Relaxed structures: In0.6875Al0.3125P/In0.375Al0.625As0.125P0.875 on In0.6875Al0.3125P(001)

Each layer is strained to the substrate's lattice, and an alloy is one quasirandom cell.

Bulk In0.375Al0.625As0.125P0.875, strained in its (001) plane (10 Al, 2 As, 6 In and 14 P atoms), relaxed in r2SCAN+rVV10:
32
Lattice="8.136 0 0 0 8.136 0 0 0 11.0383" pbc="T T T"
In 0.041 4.106 0.709
Al 4.018 4.099 0.703
In 0.043 8.09 0.705
In 4.029 8.092 0.711
P 2.142 4.082 2.167
As 5.992 4.08 2.154
P 2.034 8.129 2.28
As 6.107 8.132 2.274
Al 2.067 2.067 3.511
Al 2.067 6.076 3.5
Al 6.076 2.073 3.579
Al 6.076 6.07 3.566
P 0.016 5.99 4.741
P 0.016 2.144 4.798
P 4.056 6.102 4.849
P 4.056 2.037 4.903
Al 0.007 4.101 6.164
Al 4.063 4.102 6.169
In 0.005 8.104 6.171
Al 4.064 8.103 6.177
P 2.036 4.172 7.448
P 6.101 4.169 7.45
P 2.146 8.036 7.56
P 5.99 8.038 7.563
In 2.067 2.069 8.884
In 6.063 2.069 8.911
Al 2.062 6.069 8.893
Al 6.069 6.068 8.906
P 0.009 6.097 10.146
P 0.011 2.031 10.323
P 4.053 5.986 10.261
P 4.05 2.136 10.439

A superlattice of the two layers (21 Al, 4 As, 27 In and 44 P atoms), relaxed in r2SCAN:
96
Lattice="8.136 0 0 0 8.136 0 0 0 33.7943" pbc="T T T"
In 0.021 0.015 0.675
Al 4.056 0.014 0.677
In 0.021 4.055 0.658
In 4.053 4.055 0.652
P 2.152 0.013 2.095
P 5.994 0.022 2.053
P 6.103 4.05 2.108
P 2.039 4.06 2.154
In 2.075 2.032 3.641
In 6.066 2.033 3.616
In 2.077 6.11 3.615
In 6.068 6.107 3.552
P 8.114 6.115 5.021
P 8.131 2.028 5.076
P 4.101 5.999 5.14
P 4.078 2.138 5.194
In 8.11 4.094 6.548
In 4.094 8.116 6.539
In 8.108 8.117 6.542
Al 4.09 4.092 6.552
P 2.142 4.175 7.917
P 5.988 4.072 8.01
P 2.034 8.034 7.98
P 6.099 0.002 8.075
In 2.07 2.042 9.319
Al 6.067 2.037 9.319
Al 2.067 6.101 9.314
Al 6.07 6.103 9.314
P 8.133 6.088 10.53
P 8.03 2.048 10.626
P 4.072 6.201 10.645
P 4.177 1.937 10.742
In 4.095 4.094 12.086
In 8.105 4.095 12.09
Al 4.091 8.113 12.086
In 8.106 8.11 12.081
P 2.141 8.128 13.443
P 2.034 4.073 13.528
P 5.985 8.107 13.518
P 6.098 4.091 13.605
In 2.068 2.016 14.979
In 6.061 2.016 15.034
In 2.068 6.116 14.999
In 6.061 6.117 15.092
P 0.019 2.005 16.45
P 0.028 6.128 16.488
P 4.039 2.116 16.569
P 4.03 6.016 16.606
In 0.048 4.052 17.939
Al 4.008 4.052 17.938
In 0.051 0.012 17.992
In 4.02 0.011 17.998
P 2.141 4.049 19.408
As 5.992 4.048 19.377
As 6.106 0.016 19.536
P 2.034 0.016 19.559
Al 2.067 6.065 20.721
Al 2.067 2.07 20.782
Al 6.075 2.077 20.839
Al 6.075 6.058 20.775
P 0.014 2.143 22.045
P 0.013 5.984 21.952
P 4.059 6.097 22.062
P 4.058 2.037 22.152
Al 0.006 4.105 23.382
Al 4.064 4.106 23.387
In 0.003 8.093 23.392
Al 4.065 8.095 23.399
P 2.036 4.176 24.65
P 6.101 4.173 24.654
P 2.146 8.033 24.776
P 5.99 8.035 24.782
In 2.068 2.078 26.087
In 6.064 2.079 26.113
Al 2.063 6.061 26.093
Al 6.07 6.06 26.106
P 0.01 6.076 27.331
P 4.055 5.968 27.446
P 0.011 2.048 27.522
P 4.052 2.151 27.638
In 0.044 8.08 28.893
In 4.032 8.082 28.896
In 0.04 4.114 28.966
Al 4.021 4.107 28.954
P 2.147 4.096 30.42
As 5.99 4.096 30.419
P 2.038 8.113 30.441
As 6.107 8.113 30.439
Al 2.069 2.025 31.677
Al 2.07 6.114 31.728
Al 6.076 2.029 31.754
Al 6.076 6.111 31.808
P 0.024 2.04 32.924
P 4.051 1.927 33.036
P 0.023 6.099 32.969
P 4.051 6.21 33.082
